Relaxed structures: 4H SiC(0001)A on P63/mmc WS2(0001)

4 cells of SiC(0001)A on 4 of WS2(0001), with [2-1-10] along [11-20]; the film is strained by +3.0% and +3.0% in the plane and −0.6% along its normal. The learned potential PET-MAD placed the film on the substrate, for up to three pairs of terminations. DFT then relaxed up to 6 Å on each side of the interface, with the rest of the substrate held and the rest of the film rigid, and the same atoms of each slab alone.

The interface (40 C, 32 S, 40 Si and 16 W atoms), relaxed in r2SCAN+rVV10:
128
Lattice="6.3348 0 0 -3.1674 5.4861 0 0 0 61.44" pbc="T T F"
S 1.585 0.913 6.589
S 4.752 0.913 6.589
S 0.001 3.656 6.589
S 3.169 3.656 6.589
W -0.001 1.827 8.151
W 3.167 1.827 8.151
W -1.584 4.57 8.151
W 1.583 4.57 8.151
S 1.584 0.914 9.713
S 4.751 0.914 9.713
S 0 3.657 9.713
S 3.168 3.657 9.713
S 0 1.829 12.766
S 3.167 1.829 12.766
S -1.584 4.572 12.766
S 1.584 4.572 12.766
W 1.584 0.914 14.327
W 4.751 0.914 14.327
W 0 3.657 14.327
W 3.167 3.657 14.327
S 0 1.829 15.889
S 3.167 1.829 15.889
S -1.584 4.572 15.889
S 1.584 4.572 15.889
S 1.584 0.914 18.975
S 4.751 0.914 18.975
S 0 3.657 18.975
S 3.167 3.657 18.975
W 0 1.829 20.537
W 3.167 1.829 20.537
W -1.584 4.572 20.537
W 1.584 4.572 20.537
S 1.584 0.914 22.099
S 4.751 0.914 22.099
S 0 3.657 22.099
S 3.167 3.657 22.099
S -0.003 1.827 25.116
S 3.166 1.823 25.164
S -1.583 4.57 25.164
S 1.58 4.57 25.162
W 1.536 0.938 26.719
W 4.795 0.935 26.719
W 0.001 3.604 26.719
W 3.165 3.654 26.724
S -0.003 1.827 28.343
S 3.166 1.809 28.254
S -1.572 4.577 28.254
S 1.569 4.576 28.256
Si 3.162 1.871 30.644
Si -1.627 4.55 30.645
Si 1.619 4.547 30.646
C 1.65 2.782 31.032
C 4.67 2.785 31.032
C 3.164 5.403 31.033
C -0.004 5.484 31.031
Si -0.005 0.011 32.901
Si -1.581 2.737 32.902
Si 1.568 2.736 32.901
Si -0.005 5.485 32.977
C 1.577 0.914 33.528
C 4.747 0.915 33.527
C -0.006 3.654 33.527
C 3.161 3.657 33.558
Si 1.575 0.915 35.436
Si 4.75 0.915 35.436
Si -0.005 3.652 35.436
Si 3.162 3.656 35.433
C 1.579 2.742 36.047
C 4.746 2.742 36.047
C -0.005 5.485 36.047
C 3.162 5.485 36.047
Si 1.579 2.742 37.939
Si 4.746 2.742 37.939
Si -0.005 5.486 37.939
Si 3.163 5.486 37.939
C -0.004 1.828 38.54
C 3.163 1.828 38.54
C -1.588 4.571 38.54
C 1.579 4.571 38.54
Si -0.005 1.829 40.436
Si 3.162 1.829 40.436
Si -1.589 4.572 40.436
Si 1.579 4.572 40.436
C 3.163 0 41.048
C 6.33 0 41.048
C 1.579 2.743 41.048
C 4.746 2.743 41.048
Si 3.162 0 42.939
Si 6.33 0 42.939
Si 1.579 2.743 42.939
Si 4.746 2.743 42.939
C 1.579 0.914 43.54
C 4.746 0.914 43.54
C -0.005 3.657 43.54
C 3.163 3.657 43.54
Si 1.578 0.913 45.437
Si 4.746 0.913 45.437
Si -0.005 3.656 45.437
Si 3.162 3.656 45.437
C 1.579 2.742 46.048
C 4.746 2.742 46.048
C -0.005 5.485 46.048
C 3.162 5.485 46.048
Si 1.579 2.742 47.94
Si 4.746 2.742 47.94
Si -0.005 5.486 47.94
Si 3.163 5.486 47.94
C -0.004 1.828 48.54
C 3.163 1.828 48.54
C -1.588 4.571 48.54
C 1.579 4.571 48.54
Si 3.163 1.859 50.435
Si -1.617 4.555 50.435
Si 1.606 4.554 50.436
Si -0.006 1.829 50.481
C -0.006 5.484 50.869
C 6.329 0.005 51.09
C 1.573 2.739 51.091
C 4.75 2.74 51.091
Si 3.164 0.004 52.662
Si 1.594 2.753 53.111
Si 4.727 2.754 53.111
Si 3.159 5.466 53.111
C 3.159 3.658 53.421
C 1.685 0.852 53.535
C 4.637 0.853 53.537
C -0.006 3.785 53.538
Si -0.012 5.471 54.882

The strained slab of 4H SiC(0001)A alone (40 C and 40 Si atoms), relaxed in r2SCAN+rVV10:
80
Lattice="6.3348 0 0 -3.1674 5.4861 0 0 0 38.4" pbc="T T F"
Si 3.161 1.892 7.138
Si -1.648 4.535 7.138
Si 1.631 4.537 7.136
C 1.624 2.768 7.375
C 4.697 2.767 7.378
C 3.16 5.428 7.375
C -0.008 5.483 7.392
Si -0.007 0.013 9.26
Si -1.576 2.732 9.26
Si 1.563 2.732 9.26
Si -0.007 5.483 9.364
C 1.576 0.912 9.896
C 4.745 0.911 9.895
C -0.006 3.654 9.896
C 3.161 3.654 9.925
Si 1.572 0.914 11.808
Si 4.75 0.914 11.808
Si -0.007 3.648 11.809
Si 3.161 3.654 11.794
C 1.577 2.74 12.415
C 4.745 2.74 12.415
C -0.007 5.483 12.415
C 3.161 5.483 12.415
Si 1.578 2.74 14.307
Si 4.745 2.74 14.307
Si -0.006 5.483 14.307
Si 3.161 5.483 14.307
C -0.006 1.826 14.908
C 3.162 1.826 14.908
C -1.59 4.569 14.908
C 1.578 4.569 14.908
Si -0.007 1.827 16.804
Si 3.161 1.827 16.804
Si -1.59 4.569 16.804
Si 1.577 4.569 16.804
C 1.577 2.741 17.416
C 4.745 2.741 17.416
C -0.006 5.484 17.416
C 3.161 5.484 17.416
Si 1.577 2.741 19.307
Si 4.745 2.741 19.307
Si -0.007 5.484 19.307
Si 3.161 5.484 19.307
C 1.577 0.912 19.908
C 4.745 0.912 19.908
C -0.006 3.655 19.908
C 3.161 3.655 19.908
Si 1.577 0.911 21.805
Si 4.744 0.911 21.805
Si -0.007 3.654 21.805
Si 3.161 3.654 21.805
C 1.577 2.74 22.416
C 4.745 2.74 22.416
C -0.007 5.483 22.416
C 3.161 5.483 22.416
Si 1.578 2.74 24.308
Si 4.745 2.74 24.308
Si -0.006 5.483 24.308
Si 3.161 5.483 24.308
C -0.006 1.826 24.908
C 3.162 1.826 24.908
C -1.59 4.569 24.908
C 1.578 4.569 24.908
Si -0.008 1.826 26.849
Si 3.161 1.856 26.803
Si -1.618 4.553 26.803
Si 1.604 4.552 26.804
C -0.008 5.482 27.237
C 6.327 0.003 27.458
C 1.572 2.736 27.459
C 4.748 2.738 27.459
Si 3.163 0.002 29.03
Si 1.593 2.751 29.479
Si 4.726 2.752 29.479
Si 3.158 5.464 29.479
C 3.158 3.655 29.789
C 1.683 0.85 29.903
C 4.635 0.851 29.905
C -0.008 3.783 29.906
Si -0.013 5.469 31.25

The interface (40 C, 32 S, 40 Si and 16 W atoms), relaxed in r2SCAN+rVV10:
128
Lattice="6.3348 0 0 -3.1674 5.4861 0 0 0 60.48" pbc="T T F"
S 1.585 0.913 6.503
S 4.752 0.913 6.503
S 0.001 3.656 6.503
S 3.169 3.656 6.503
W -0.001 1.827 8.065
W 3.167 1.827 8.065
W -1.584 4.57 8.065
W 1.583 4.57 8.065
S 1.584 0.914 9.627
S 4.751 0.914 9.627
S 0 3.657 9.627
S 3.168 3.657 9.627
S 0 1.829 12.68
S 3.167 1.829 12.68
S -1.584 4.572 12.68
S 1.584 4.572 12.68
W 1.584 0.914 14.241
W 4.751 0.914 14.241
W 0 3.657 14.241
W 3.167 3.657 14.241
S 0 1.829 15.803
S 3.167 1.829 15.803
S -1.584 4.572 15.803
S 1.584 4.572 15.803
S 1.584 0.914 18.889
S 4.751 0.914 18.889
S 0 3.657 18.889
S 3.167 3.657 18.889
W 0 1.829 20.451
W 3.167 1.829 20.451
W -1.584 4.572 20.451
W 1.584 4.572 20.451
S 1.584 0.914 22.013
S 4.751 0.914 22.013
S 0 3.657 22.013
S 3.167 3.657 22.013
S -1.575 2.737 25.084
S 1.594 2.734 25.136
S -3.156 5.476 25.086
S 0.007 5.476 25.084
W -1.573 4.562 26.64
W -0.033 1.797 26.667
W 3.221 1.795 26.667
W 1.592 4.611 26.667
S 1.594 2.734 28.127
S 4.76 2.725 28.267
S 0.017 5.482 28.267
S 3.169 5.482 28.264
C 1.597 2.733 29.827
Si 1.597 1.076 31.047
Si 0.164 3.56 31.047
Si 3.033 3.56 31.047
Si 4.765 0.904 31.054
C -1.569 4.561 31.371
C -0.011 1.804 31.756
C 3.205 1.804 31.756
C 1.599 4.59 31.756
Si -1.568 4.561 33.508
Si 0.006 1.813 33.61
Si 3.19 1.813 33.61
Si 1.599 4.571 33.61
C -1.569 2.746 34.178
C 1.598 2.732 34.2
C -3.14 5.468 34.178
C 0.003 5.468 34.178
Si -1.569 2.732 36.086
Si 1.599 2.732 36.086
Si -3.153 5.475 36.086
Si 0.015 5.475 36.086
C 0.015 1.817 36.697
C 3.182 1.817 36.697
C -1.569 4.56 36.697
C 1.599 4.56 36.697
Si 0.015 1.818 38.589
Si 3.183 1.818 38.589
Si -1.568 4.561 38.589
Si 1.599 4.561 38.589
C 1.599 0.903 39.19
C 4.767 0.903 39.19
C 0.016 3.646 39.19
C 3.183 3.646 39.19
Si 1.599 0.904 41.086
Si 4.766 0.904 41.086
Si 0.015 3.647 41.086
Si 3.182 3.647 41.086
C 0.015 1.818 41.697
C 3.183 1.818 41.697
C -1.568 4.561 41.697
C 1.599 4.561 41.697
Si 0.015 1.818 43.589
Si 3.182 1.818 43.589
Si -1.569 4.561 43.589
Si 1.599 4.561 43.589
C -1.568 2.732 44.19
C 1.599 2.732 44.19
C -3.152 5.475 44.19
C 0.015 5.475 44.19
Si -1.569 2.732 46.086
Si 1.599 2.732 46.086
Si -3.153 5.475 46.086
Si 0.015 5.475 46.086
C 0.015 1.817 46.698
C 3.182 1.817 46.698
C -1.569 4.56 46.698
C 1.599 4.56 46.698
Si 0.015 1.818 48.59
Si 3.183 1.818 48.59
Si -1.568 4.561 48.59
Si 1.599 4.561 48.59
C 1.599 0.903 49.19
C 4.767 0.903 49.19
C 0.016 3.646 49.19
C 3.183 3.646 49.19
Si 1.61 0.909 51.091
Si 4.754 0.909 51.09
Si 0.016 3.645 51.079
Si 3.182 3.633 51.091
C 0.013 1.789 51.685
C 3.181 1.817 51.673
C -1.593 4.573 51.685
C 1.621 4.575 51.685
Si 3.177 1.819 53.64
Si 0.009 2.094 53.573
Si -1.321 4.416 53.567
Si 1.349 4.423 53.571
C 1.623 2.716 54.048
C 3.178 0.024 54.056
C 4.731 2.715 54.051

The strained slab of 4H SiC(0001)A alone (40 C and 40 Si atoms), relaxed in r2SCAN+rVV10:
80
Lattice="6.3348 0 0 -3.1674 5.4861 0 0 0 38.4" pbc="T T F"
C 1.601 2.731 7.157
Si 1.599 1.118 8.193
Si 0.203 3.538 8.19
Si 2.996 3.538 8.193
C -1.568 4.56 8.549
Si 4.767 0.903 8.745
C -0.018 1.799 8.985
C 3.217 1.797 8.987
C 1.598 4.6 8.985
Si -1.569 4.559 10.671
Si 0.012 1.815 10.851
Si 3.186 1.815 10.852
Si 1.599 4.563 10.85
C -1.568 2.75 11.406
C 1.599 2.732 11.423
C -3.136 5.465 11.406
C -0.001 5.464 11.406
Si -1.568 2.732 13.314
Si 1.599 2.732 13.314
Si -3.152 5.475 13.314
Si 0.015 5.475 13.314
C 0.016 1.817 13.925
C 3.183 1.817 13.925
C -1.568 4.56 13.925
C 1.599 4.56 13.925
Si 0.016 1.818 15.817
Si 3.183 1.818 15.817
Si -1.568 4.561 15.817
Si 1.6 4.561 15.817
C 1.6 0.903 16.417
C 4.767 0.903 16.417
C 0.016 3.646 16.417
C 3.184 3.646 16.417
Si 1.599 0.904 18.314
Si 4.767 0.904 18.314
Si 0.016 3.647 18.314
Si 3.183 3.647 18.314
C 0.016 1.818 18.925
C 3.183 1.818 18.925
C -1.568 4.561 18.925
C 1.6 4.561 18.925
Si 0.015 1.818 20.817
Si 3.183 1.818 20.817
Si -1.568 4.561 20.817
Si 1.599 4.561 20.817
C -1.568 2.732 21.418
C 1.6 2.732 21.418
C -3.151 5.475 21.418
C 0.016 5.475 21.418
Si -1.568 2.732 23.314
Si 1.599 2.732 23.314
Si -3.152 5.475 23.314
Si 0.015 5.475 23.314
C 0.016 1.817 23.925
C 3.183 1.817 23.925
C -1.568 4.56 23.925
C 1.599 4.56 23.925
Si 0.016 1.818 25.817
Si 3.183 1.818 25.817
Si -1.568 4.561 25.817
Si 1.6 4.561 25.817
C 1.6 0.903 26.418
C 4.767 0.903 26.418
C 0.016 3.646 26.418
C 3.184 3.646 26.418
Si 1.61 0.909 28.318
Si 4.754 0.909 28.318
Si 0.016 3.645 28.306
Si 3.182 3.633 28.319
C 0.014 1.789 28.913
C 3.182 1.817 28.901
C -1.593 4.573 28.912
C 1.622 4.575 28.913
Si 0.009 2.094 30.801
Si -1.321 4.416 30.794
Si 1.35 4.422 30.799
Si 3.177 1.819 30.867
C 3.178 0.024 31.283
C 1.623 2.716 31.276
C 4.732 2.715 31.279

The interface (40 C, 32 S, 40 Si and 16 W atoms), relaxed in r2SCAN+rVV10:
128
Lattice="6.3348 0 0 -3.1674 5.4861 0 0 0 61.44" pbc="T T F"
S 1.585 0.913 6.973
S 4.752 0.913 6.973
S 0.001 3.656 6.973
S 3.169 3.656 6.973
W -0.001 1.827 8.534
W 3.167 1.827 8.534
W -1.584 4.57 8.534
W 1.583 4.57 8.534
S 1.584 0.914 10.096
S 4.751 0.914 10.096
S 0 3.657 10.096
S 3.168 3.657 10.096
S 0 1.829 13.149
S 3.167 1.829 13.149
S -1.584 4.572 13.149
S 1.584 4.572 13.149
W 1.584 0.914 14.711
W 4.751 0.914 14.711
W 0 3.657 14.711
W 3.167 3.657 14.711
S 0 1.829 16.273
S 3.167 1.829 16.273
S -1.584 4.572 16.273
S 1.584 4.572 16.273
S 1.584 0.914 19.359
S 4.751 0.914 19.359
S 0 3.657 19.359
S 3.167 3.657 19.359
W 0 1.829 20.921
W 3.167 1.829 20.921
W -1.584 4.572 20.921
W 1.584 4.572 20.921
S 1.584 0.914 22.482
S 4.751 0.914 22.482
S 0 3.657 22.482
S 3.167 3.657 22.482
S 1.592 2.731 25.549
S 3.167 5.46 25.549
S 4.76 2.721 25.611
S 0.015 5.46 25.551
W 0.055 1.78 27.123
W 3.13 1.783 27.123
W 1.592 4.55 27.133
W -1.577 4.601 27.123
S 4.76 2.72 28.609
S 1.592 2.748 28.736
S 0.028 5.453 28.732
S 3.153 5.451 28.736
C 4.762 2.718 30.32
Si 1.597 4.545 31.542
Si -0.138 1.889 31.558
Si 3.329 1.889 31.558
Si -1.572 4.372 31.558
C 1.596 0.888 31.87
C 4.763 0.858 32.261
C 0.038 3.645 32.262
C 3.154 3.646 32.263
Si 1.597 0.887 34.031
Si 4.764 0.871 34.125
Si 0.027 3.638 34.125
Si 3.166 3.639 34.126
C 0.023 1.796 34.696
C 3.17 1.796 34.695
C 1.596 4.545 34.748
C -1.571 4.556 34.695
Si 0.012 1.802 36.606
Si 3.18 1.802 36.606
Si -1.571 4.545 36.606
Si 1.596 4.545 36.606
C 1.597 2.716 37.207
C 4.764 2.716 37.207
C 0.013 5.459 37.207
C 3.18 5.459 37.207
Si 1.596 2.716 39.103
Si 4.763 2.716 39.103
Si 0.012 5.459 39.103
Si 3.179 5.459 39.103
C 0.012 1.802 39.715
C 3.179 1.802 39.715
C -1.572 4.545 39.715
C 1.596 4.545 39.715
Si 0.012 1.801 41.607
Si 3.179 1.801 41.607
Si -1.572 4.545 41.607
Si 1.596 4.545 41.607
C 1.596 0.887 42.207
C 4.763 0.887 42.207
C 0.012 3.63 42.207
C 3.18 3.63 42.207
Si 1.596 0.886 44.104
Si 4.763 0.886 44.104
Si 0.012 3.63 44.104
Si 3.18 3.63 44.104
C 0.013 1.801 44.715
C 3.18 1.801 44.715
C -1.571 4.544 44.715
C 1.597 4.544 44.715
Si 0.012 1.802 46.607
Si 3.18 1.802 46.607
Si -1.571 4.545 46.607
Si 1.596 4.545 46.607
C 1.597 2.716 47.207
C 4.764 2.716 47.207
C 0.013 5.459 47.207
C 3.18 5.459 47.207
Si 1.596 2.716 49.104
Si 4.763 2.716 49.104
Si 0.012 5.459 49.104
Si 3.179 5.459 49.104
C 0.012 1.802 49.715
C 3.179 1.802 49.715
C -1.572 4.545 49.715
C 1.596 4.545 49.715
Si 0.031 1.789 51.611
Si 3.159 1.788 51.61
Si 1.596 4.543 51.613
Si -1.573 4.565 51.612
C 1.596 0.886 52.173
C 4.763 0.868 52.189
C 0.029 3.639 52.19
C 3.163 3.636 52.189
Si 1.593 0.884 54.139
Si 4.759 1.146 54.083
Si -0.214 3.5 54.086
Si 3.409 3.491 54.08
C 0.036 1.785 54.555
C 3.15 1.783 54.561
C -1.573 4.572 54.562

The strained slab of 4H SiC(0001)A alone (40 C and 40 Si atoms), relaxed in r2SCAN+rVV10:
80
Lattice="6.3348 0 0 -3.1674 5.4861 0 0 0 38.4" pbc="T T F"
C 4.764 2.71 7.136
Si -0.185 1.911 8.175
Si 3.38 1.91 8.175
Si -1.57 4.309 8.175
C 1.597 0.881 8.548
Si 1.598 4.538 8.795
C 4.766 0.843 8.989
C 0.047 3.643 8.989
C 3.149 3.643 8.989
Si 1.598 0.881 10.665
Si 4.766 0.895 10.862
Si 0.002 3.617 10.862
Si 3.194 3.617 10.862
C 0.026 1.789 11.418
C 3.171 1.789 11.418
C -1.569 4.551 11.418
C 1.598 4.539 11.464
Si 0.015 1.796 13.328
Si 3.182 1.796 13.328
Si -1.569 4.539 13.328
Si 1.598 4.539 13.328
C 1.599 2.71 13.928
C 4.766 2.71 13.928
C 0.015 5.453 13.928
C 3.182 5.453 13.928
Si 1.598 2.71 15.825
Si 4.765 2.71 15.825
Si 0.014 5.453 15.825
Si 3.181 5.453 15.825
C 0.014 1.796 16.436
C 3.182 1.796 16.436
C -1.569 4.539 16.436
C 1.598 4.539 16.436
Si 0.014 1.795 18.328
Si 3.182 1.795 18.328
Si -1.569 4.538 18.328
Si 1.598 4.538 18.328
C 1.598 0.881 18.928
C 4.766 0.881 18.928
C 0.015 3.624 18.928
C 3.182 3.624 18.928
Si 1.598 0.88 20.825
Si 4.766 0.88 20.825
Si 0.015 3.623 20.825
Si 3.182 3.623 20.825
C 0.015 1.795 21.436
C 3.182 1.795 21.436
C -1.569 4.538 21.436
C 1.599 4.538 21.436
Si 0.015 1.796 23.328
Si 3.182 1.796 23.328
Si -1.569 4.539 23.328
Si 1.598 4.539 23.328
C 1.599 2.71 23.928
C 4.766 2.71 23.928
C 0.015 5.453 23.928
C 3.182 5.453 23.928
Si 1.598 2.71 25.825
Si 4.765 2.71 25.825
Si 0.014 5.453 25.825
Si 3.181 5.453 25.825
C 0.014 1.796 26.436
C 3.182 1.796 26.436
C -1.569 4.539 26.436
C 1.598 4.539 26.436
Si 0.033 1.783 28.332
Si 3.162 1.782 28.332
Si 1.598 4.537 28.334
Si -1.571 4.559 28.333
C 1.598 0.88 28.895
C 4.765 0.862 28.91
C 0.031 3.632 28.911
C 3.165 3.63 28.91
Si 4.761 1.14 30.804
Si -0.211 3.494 30.807
Si 3.412 3.485 30.801
Si 1.595 0.878 30.86
C 0.038 1.779 31.277
C 3.153 1.777 31.282
C -1.571 4.566 31.283
